Relaxed point defects in AgCSO3F3 (R-3)

Each is one defect in a periodic cell, named by the atoms that it adds and removes. Nearby atoms may have rearranged, and its site needn't be the most stable one. Unless it was free, the lattice is the bulk crystal's, which may come from another functional.

B in place of one C atom (Ag8BC7F24O24S8, charge +1), loosely relaxed in r2SCAN+rVV10:
72
Lattice="-10.2937 0 0 -5.1469 -8.9146 0 -5.1469 -2.9715 10.8461" pbc="T T T"
B -10.236 -5.909 0.919
F -11.549 -5.76 0.875
F -9.713 -7.122 0.979
F -9.456 -4.848 1.022
F -4.609 -7.113 1.227
F -6.396 -5.851 1.193
F -4.412 -4.936 1.214
F -7.224 -2.646 1.211
F -2.059 -2.623 1.191
F -9.014 -1.39 1.223
F -3.845 -1.362 1.21
F -7.031 -0.47 1.194
F -1.862 -0.444 1.212
C -2.586 -1.48 1.647
C -5.145 -5.964 1.654
C -7.752 -1.5 1.652
S -5.182 -5.943 3.501
S -7.718 -1.479 3.5
S -2.58 -1.505 3.495
S -10.309 -5.942 3.729
O -5.876 -4.706 3.838
O -3.3 -2.724 3.843
O -6.301 -1.504 3.838
O -8.403 -9.19 3.898
O -13.53 -9.146 3.862
O -5.926 -7.144 3.864
O -14.076 -5.975 3.91
O -8.45 -2.675 3.903
O -11.462 -1.547 3.855
O -11.075 -7.165 3.985
O -8.872 -5.996 4
O -10.993 -4.67 3.969
Ag -15.446 -8.918 5.345
Ag -10.291 -8.976 5.431
Ag -12.908 -4.433 5.442
Ag -7.682 -4.437 5.448
Ag -5.15 -2.978 5.421
Ag -7.7 -7.463 5.529
Ag -12.91 -7.441 5.527
Ag -10.285 -2.935 5.522
O -14.255 -10.355 6.992
O -9.123 -10.396 6.998
O -17.275 -9.215 7
O -12.115 -9.181 7.017
O -14.775 -7.179 7.001
O -9.609 -7.176 6.989
O -11.702 -5.921 6.982
O -6.569 -5.914 7.029
O -14.726 -4.731 6.992
O -9.573 -4.734 6.986
O -12.173 -2.741 7.023
O -7.018 -2.712 7.001
S -18.01 -10.418 7.372
S -12.847 -10.393 7.366
S -15.447 -5.939 7.371
S -10.294 -5.944 7.366
C -18.017 -10.4 9.214
C -12.858 -10.403 9.209
C -15.412 -5.931 9.213
C -10.298 -5.939 9.218
F -13.596 -11.43 9.64
F -16.755 -10.524 9.65
F -18.537 -9.247 9.644
F -13.391 -9.249 9.643
F -14.149 -6.052 9.634
F -10.823 -4.79 9.648
F -18.748 -11.422 9.666
F -11.609 -10.52 9.666
F -16.137 -6.968 9.66
F -11.029 -6.966 9.654
F -9.042 -6.058 9.655
F -15.935 -4.79 9.669

B in place of one C atom (Ag8BC7F24O24S8, atomic moments summing to 0.8 μB), loosely relaxed in r2SCAN+rVV10:
72
Lattice="-10.2937 0 0 -5.1469 -8.9146 0 -5.1469 -2.9715 10.8461" pbc="T T T"
F -11.554 -5.756 0.91
F -9.729 -7.148 0.956
B -10.241 -5.925 0.983
F -9.438 -4.87 0.981
F -4.621 -7.119 1.203
F -6.408 -5.858 1.171
F -4.421 -4.942 1.192
F -7.214 -2.638 1.195
F -2.05 -2.628 1.171
F -9.006 -1.382 1.196
F -3.836 -1.368 1.196
F -7.024 -0.459 1.168
F -1.85 -0.451 1.188
C -5.157 -5.969 1.636
C -7.744 -1.489 1.634
C -2.575 -1.486 1.633
S -5.184 -5.959 3.481
S -7.728 -1.466 3.478
S -2.558 -1.507 3.477
S -10.303 -5.945 3.603
O -13.548 -9.141 3.836
O -5.92 -7.161 3.844
O -5.87 -4.721 3.822
O -3.287 -2.718 3.827
O -11.442 -1.539 3.836
O -6.313 -1.49 3.821
O -8.388 -9.193 3.856
O -14.074 -5.979 3.863
O -8.447 -2.671 3.863
O -11.048 -7.156 4.006
O -8.888 -5.98 4.028
O -10.987 -4.695 3.997
Ag -15.444 -8.917 5.36
Ag -10.27 -8.929 5.418
Ag -12.89 -4.473 5.428
Ag -7.722 -4.435 5.437
Ag -5.15 -2.969 5.392
Ag -7.727 -7.457 5.523
Ag -12.896 -7.419 5.515
Ag -10.28 -2.967 5.513
O -14.26 -10.37 6.997
O -9.134 -10.385 6.995
O -17.282 -9.204 7.01
O -12.122 -9.2 7.004
O -14.771 -7.173 7.012
O -6.562 -5.909 7.028
O -14.724 -4.724 6.982
O -12.191 -2.728 7.018
O -7.017 -2.724 6.998
O -9.616 -7.177 7.093
O -11.708 -5.915 7.09
O -9.569 -4.733 7.091
S -18.021 -10.406 7.367
S -12.851 -10.408 7.359
S -15.442 -5.93 7.367
S -10.297 -5.942 7.45
C -18.033 -10.403 9.206
C -12.852 -10.412 9.198
C -15.413 -5.911 9.204
C -10.296 -5.939 9.295
F -13.587 -11.439 9.638
F -16.773 -10.532 9.649
F -13.377 -9.257 9.634
F -18.55 -9.25 9.645
F -14.15 -6.024 9.629
F -18.77 -11.426 9.656
F -11.597 -10.531 9.652
F -11.031 -6.965 9.745
F -16.138 -6.942 9.662
F -9.039 -6.062 9.741
F -15.938 -4.764 9.655
F -10.817 -4.788 9.739

B in place of one C atom (Ag16BC15F48O48S16, charge -1), relaxed in r2SCAN+rVV10:
144
Lattice="2.5734 -7.4289 10.8461 -7.7203 1.4858 10.8461 -10.2937 -8.9146 0" pbc="T T T"
F -6.355 -5.848 1.238
F -2.047 -2.642 1.251
C -2.567 -1.495 1.709
S -5.123 -5.964 3.541
S -2.566 -1.504 3.55
O -8.43 -9.183 3.879
O -11.016 -7.198 3.868
O -5.856 -7.166 3.901
O -8.868 -6.035 3.873
O -3.722 -5.974 3.925
O -5.818 -4.727 3.877
O -3.292 -2.713 3.904
O -1.158 -1.527 3.908
O -3.25 -0.272 3.91
Ag -5.068 -8.989 5.437
Ag -10.278 -8.911 5.45
Ag -7.73 -4.476 5.416
Ag -7.663 -7.462 5.501
Ag -12.877 -7.382 5.488
Ag -2.574 -4.508 5.47
Ag -5.158 -2.995 5.498
Ag 0.013 -2.991 5.528
O -7.007 -11.658 7.043
O -9.093 -10.388 7.037
O -12.152 -9.187 7.011
O -9.592 -7.131 7.012
O -11.692 -5.888 7.025
O -9.563 -4.688 7.024
O -1.906 -2.712 7.036
O -3.998 -1.452 7.02
O -6.954 -9.215 7.051
O -4.493 -7.163 7.093
O -6.581 -5.898 7.09
O -1.414 -5.934 7.106
O 0.727 -4.759 7.091
O -4.44 -4.723 7.093
O -7.023 -2.718 7.067
S -7.685 -10.421 7.407
S -10.281 -5.904 7.383
S -7.706 -1.485 7.428
S -2.59 -1.474 7.386
S -0.001 -5.965 7.457
S -5.171 -5.931 7.451
C -12.883 -10.368 9.231
C -10.281 -5.921 9.229
C -7.701 -10.434 9.253
C 0.01 -5.962 9.3
C -5.171 -5.92 9.293
C -7.701 -1.492 9.271
C -2.564 -10.407 9.43
F -8.428 -11.476 9.672
F -6.444 -10.556 9.708
F -11.628 -10.485 9.672
F -8.232 -9.295 9.703
F -13.418 -9.219 9.659
F -16.197 -7.002 9.733
F -11.016 -6.949 9.659
F -14.201 -6.107 9.749
F 1.271 -6.096 9.738
F -9.023 -6.04 9.669
F -3.913 -6.04 9.744
F -10.806 -4.772 9.684
F -5.689 -4.764 9.736
F -0.498 -4.806 9.75
F -8.429 -2.524 9.721
F -3.321 -2.484 9.685
F -6.443 -1.609 9.721
F -8.23 -0.346 9.728
F -0.729 -6.98 9.759
F -5.905 -6.942 9.751
F -3.303 -11.432 9.883
F -3.08 -9.255 9.891
F -9.595 -7.935 11.906
F -9.817 -10.229 12.03
F -11.697 -8.888 12.042
F -7.192 -14.547 12.067
F -8.975 -13.281 12.084
F -6.988 -12.369 12.081
F -12.176 -12.331 12.08
F -14.919 -10.073 12.08
F -4.634 -10.084 12.116
F -16.707 -8.811 12.079
F -6.417 -8.815 12.107
F -1.252 -8.795 12.111
F -14.721 -7.894 12.088
F -4.43 -7.904 12.094
F 0.74 -7.895 12.107
F -12.294 -5.631 12.097
F -7.201 -5.597 12.1
F -2.089 -5.593 12.082
F -8.987 -4.331 12.101
F -3.872 -4.324 12.096
F -12.084 -3.453 12.109
F -6.998 -3.42 12.089
B -10.356 -9 12.315
C -7.718 -13.399 12.527
C -15.446 -8.927 12.532
C -12.82 -4.487 12.544
C -7.729 -4.45 12.545
C -2.608 -4.439 12.535
C -5.163 -8.93 12.554
S -12.893 -13.36 14.378
S -7.707 -13.416 14.369
S -15.461 -8.932 14.374
S -10.281 -8.904 14.37
S -5.145 -8.921 14.396
S -7.72 -4.434 14.389
O -11.485 -13.405 14.734
O -16.2 -10.139 14.721
O -3.726 -8.945 14.732
O -3.334 -5.654 14.731
O -6.306 -4.453 14.74
O -8.399 -3.192 14.736
O -8.375 -12.189 14.752
O -13.569 -12.129 14.752
O -5.859 -10.129 14.774
O -14.064 -8.96 14.757
O -8.856 -8.922 14.833
O -5.815 -7.685 14.762
O -8.442 -5.63 14.773
O -11 -10.09 14.942
O -10.941 -7.65 14.855
Ag -15.424 -11.891 16.3
Ag -10.274 -11.83 16.298
Ag -7.794 -7.445 16.307
Ag -2.591 -7.401 16.268
Ag -12.803 -10.363 16.4
Ag -7.817 -10.362 16.36
Ag -10.28 -6.027 16.423
Ag -5.187 -5.954 16.363
O -12.175 -14.641 17.941
O -14.271 -13.386 17.922
O -12.138 -12.2 17.939
O -6.539 -8.882 17.918
O -4.401 -7.705 17.923
O -7.044 -5.714 17.939
O -9.614 -10.153 18.089
O -11.696 -8.867 18.094
O -9.544 -7.708 18.103
S -12.863 -13.407 18.293
S -10.285 -8.913 18.44
C -12.879 -13.407 20.136
F -13.4 -12.255 20.583
F -9.027 -9.052 20.73

N in place of one O atom (Ag8C8F24NO23S8, charge -1), loosely relaxed in r2SCAN+rVV10:
72
Lattice="-10.2937 0 0 -5.1469 -8.9146 0 -5.1469 -2.9715 10.8461" pbc="T T T"
F -2.007 -2.577 1.147
F -7.179 -2.535 1.131
F -3.789 -1.312 1.112
F -6.94 -0.36 1.141
F -1.8 -0.404 1.14
F -4.788 -7.163 1.154
F -9.825 -6.894 1.19
F -6.535 -5.847 1.174
F -4.518 -4.996 1.186
F -8.939 -1.24 1.16
F -11.627 -5.675 1.304
F -9.666 -4.72 1.33
C -5.283 -6.007 1.626
C -7.678 -1.38 1.601
C -2.541 -1.429 1.592
C -10.363 -5.792 1.755
S -7.662 -1.426 3.44
S -2.587 -1.434 3.431
S -5.249 -6.014 3.463
S -10.329 -5.899 3.601
O -13.516 -9.136 3.845
O -8.422 -9.116 3.768
O -10.982 -7.23 3.784
O -6.019 -7.191 3.83
O -14.135 -6.102 3.78
O -8.858 -6.045 3.81
O -5.871 -4.752 3.836
O -8.346 -2.661 3.757
O -3.331 -2.637 3.762
O -11.482 -1.455 3.814
O -6.246 -1.43 3.779
N -11 -4.713 4.162
Ag -15.437 -8.923 5.335
Ag -12.834 -4.514 5.339
Ag -7.843 -4.511 5.336
Ag -10.273 -8.846 5.384
Ag -12.719 -7.338 5.425
Ag -10.282 -3.099 5.443
Ag -5.129 -2.965 5.352
Ag -7.828 -7.383 5.494
O -14.322 -10.547 6.873
O -12.234 -9.284 6.926
O -14.66 -7.204 6.949
O -6.419 -5.89 6.938
O -14.558 -4.752 6.892
O -7.028 -2.81 6.948
O -9.152 -10.353 6.979
O -17.312 -9.151 6.968
O -12.202 -2.678 7.072
S -12.918 -10.515 7.268
O -9.563 -7.344 7.262
O -11.621 -6.025 7.26
S -15.306 -5.943 7.28
O -9.44 -4.907 7.274
S -18.038 -10.354 7.357
S -10.216 -6.083 7.608
C -12.99 -10.49 9.111
C -15.292 -5.903 9.125
C -18.069 -10.279 9.2
C -10.232 -6.077 9.439
F -13.549 -9.341 9.516
F -13.718 -11.521 9.56
F -11.747 -10.577 9.611
F -18.603 -9.125 9.624
F -16.023 -6.923 9.599
F -14.035 -6.011 9.576
F -15.816 -4.745 9.555
F -18.797 -11.301 9.68
F -16.813 -10.379 9.665
F -11.033 -7.057 9.891
F -8.994 -6.263 9.928
F -10.7 -4.897 9.878

N in place of one O atom (Ag8C8F24NO23S8, charge +1), loosely relaxed in r2SCAN+rVV10:
72
Lattice="-10.2937 0 0 -5.1469 -8.9146 0 -5.1469 -2.9715 10.8461" pbc="T T T"
F -6.445 -5.81 1.14
F -4.427 -4.955 1.148
F -8.95 -1.331 1.135
F -6.967 -0.408 1.147
F -4.698 -7.126 1.177
F -7.158 -2.587 1.178
F -2.017 -2.645 1.212
F -3.828 -1.418 1.208
F -1.861 -0.463 1.199
F -9.888 -6.735 1.314
F -11.71 -5.531 1.433
F -9.752 -4.553 1.464
C -5.195 -5.956 1.591
C -7.697 -1.436 1.591
C -2.568 -1.506 1.652
C -10.441 -5.636 1.839
S -5.218 -5.916 3.44
S -7.718 -1.409 3.438
S -2.566 -1.5 3.5
S -10.396 -5.769 3.693
O -13.594 -9.113 3.788
O -5.991 -7.089 3.828
O -14.105 -6.002 3.829
O -5.853 -4.652 3.782
O -8.394 -2.649 3.816
O -6.314 -1.381 3.828
O -8.403 -9.178 3.853
O -11.107 -7.023 3.945
O -3.292 -2.705 3.878
O -11.452 -1.511 3.871
O -8.96 -5.814 3.972
N -11.086 -4.568 4.38
Ag -15.493 -8.86 5.312
Ag -10.287 -8.889 5.403
Ag -12.906 -4.69 5.369
Ag -7.63 -4.491 5.406
Ag -10.077 -3.076 5.407
Ag -5.168 -2.891 5.378
Ag -12.857 -7.53 5.475
Ag -7.744 -7.423 5.463
O -14.305 -10.496 6.8
O -14.629 -4.755 6.808
O -12.151 -2.741 6.821
O -9.101 -10.408 6.956
O -12.203 -9.287 7.021
O -17.264 -9.218 6.956
O -9.559 -7.262 7.016
O -14.679 -7.198 6.973
O -6.465 -5.921 7.009
O -7.051 -2.813 7
O -11.655 -6.026 7.099
O -9.508 -4.827 7.092
S -12.927 -10.509 7.318
S -17.975 -10.448 7.282
S -15.338 -5.944 7.306
S -10.24 -6.035 7.44
C -17.942 -10.509 9.13
C -15.237 -5.821 9.149
C -13.108 -10.515 9.159
C -10.204 -6.098 9.285
F -13.698 -9.379 9.544
F -13.959 -5.906 9.529
F -15.754 -4.655 9.545
F -8.701 -2.647 9.535
F -16.679 -10.624 9.557
F -18.476 -9.381 9.614
F -13.509 -2.645 9.553
F -11.889 -10.603 9.699
F -10.951 -7.125 9.706
F -15.937 -6.83 9.676
F -8.945 -6.248 9.711
F -10.707 -4.951 9.758

N in place of one O atom (Ag8C8F24NO23S8, atomic moments summing to 0.9 μB), loosely relaxed in r2SCAN+rVV10:
72
Lattice="-10.2937 0 0 -5.1469 -8.9146 0 -5.1469 -2.9715 10.8461" pbc="T T T"
F -6.466 -5.812 1.129
F -8.937 -1.313 1.141
F -6.952 -0.397 1.133
F -4.728 -7.138 1.157
F -9.868 -6.767 1.238
F -4.443 -4.971 1.158
F -7.149 -2.575 1.167
F -2.017 -2.617 1.195
F -3.832 -1.397 1.174
F -1.869 -0.437 1.169
F -11.69 -5.57 1.374
F -9.732 -4.588 1.412
C -5.221 -5.971 1.594
C -2.575 -1.479 1.631
C -7.68 -1.422 1.594
C -10.42 -5.676 1.793
S -5.234 -5.957 3.436
S -7.683 -1.414 3.438
S -2.593 -1.451 3.475
S -10.364 -5.837 3.638
O -13.56 -9.123 3.8
O -8.432 -9.127 3.801
O -6.018 -7.131 3.796
O -14.126 -6.048 3.813
O -5.864 -4.693 3.79
O -8.357 -2.651 3.8
O -3.319 -2.653 3.85
O -6.273 -1.384 3.801
O -11.075 -7.104 3.855
O -8.917 -5.889 3.89
O -11.483 -1.461 3.851
N -11.05 -4.635 4.261
Ag -15.467 -8.864 5.327
Ag -12.884 -4.618 5.345
Ag -10.278 -8.88 5.406
Ag -7.702 -4.508 5.41
Ag -10.158 -3.068 5.395
Ag -5.172 -2.921 5.383
Ag -12.808 -7.463 5.477
Ag -7.756 -7.424 5.47
O -14.303 -10.488 6.831
O -14.629 -4.755 6.849
O -12.171 -2.717 6.9
O -9.118 -10.384 6.982
O -12.197 -9.267 7.015
O -17.278 -9.192 6.981
O -14.684 -7.197 6.985
O -6.472 -5.918 7.013
O -7.047 -2.795 6.998
O -9.555 -7.282 7.085
O -11.644 -6.023 7.169
O -9.495 -4.842 7.165
S -12.921 -10.488 7.313
S -17.994 -10.416 7.314
S -15.348 -5.943 7.314
S -10.23 -6.05 7.493
C -17.969 -10.461 9.159
C -13.084 -10.504 9.152
C -15.251 -5.84 9.155
C -10.196 -6.115 9.331
F -13.975 -5.924 9.549
F -8.674 -2.635 9.543
F -18.682 -11.512 9.591
F -16.705 -10.578 9.59
F -13.669 -9.368 9.552
F -15.774 -4.679 9.567
F -11.862 -10.59 9.692
F -18.5 -9.334 9.652
F -15.951 -6.854 9.678
F -10.948 -7.139 9.76
F -8.939 -6.272 9.77
F -10.694 -4.968 9.817
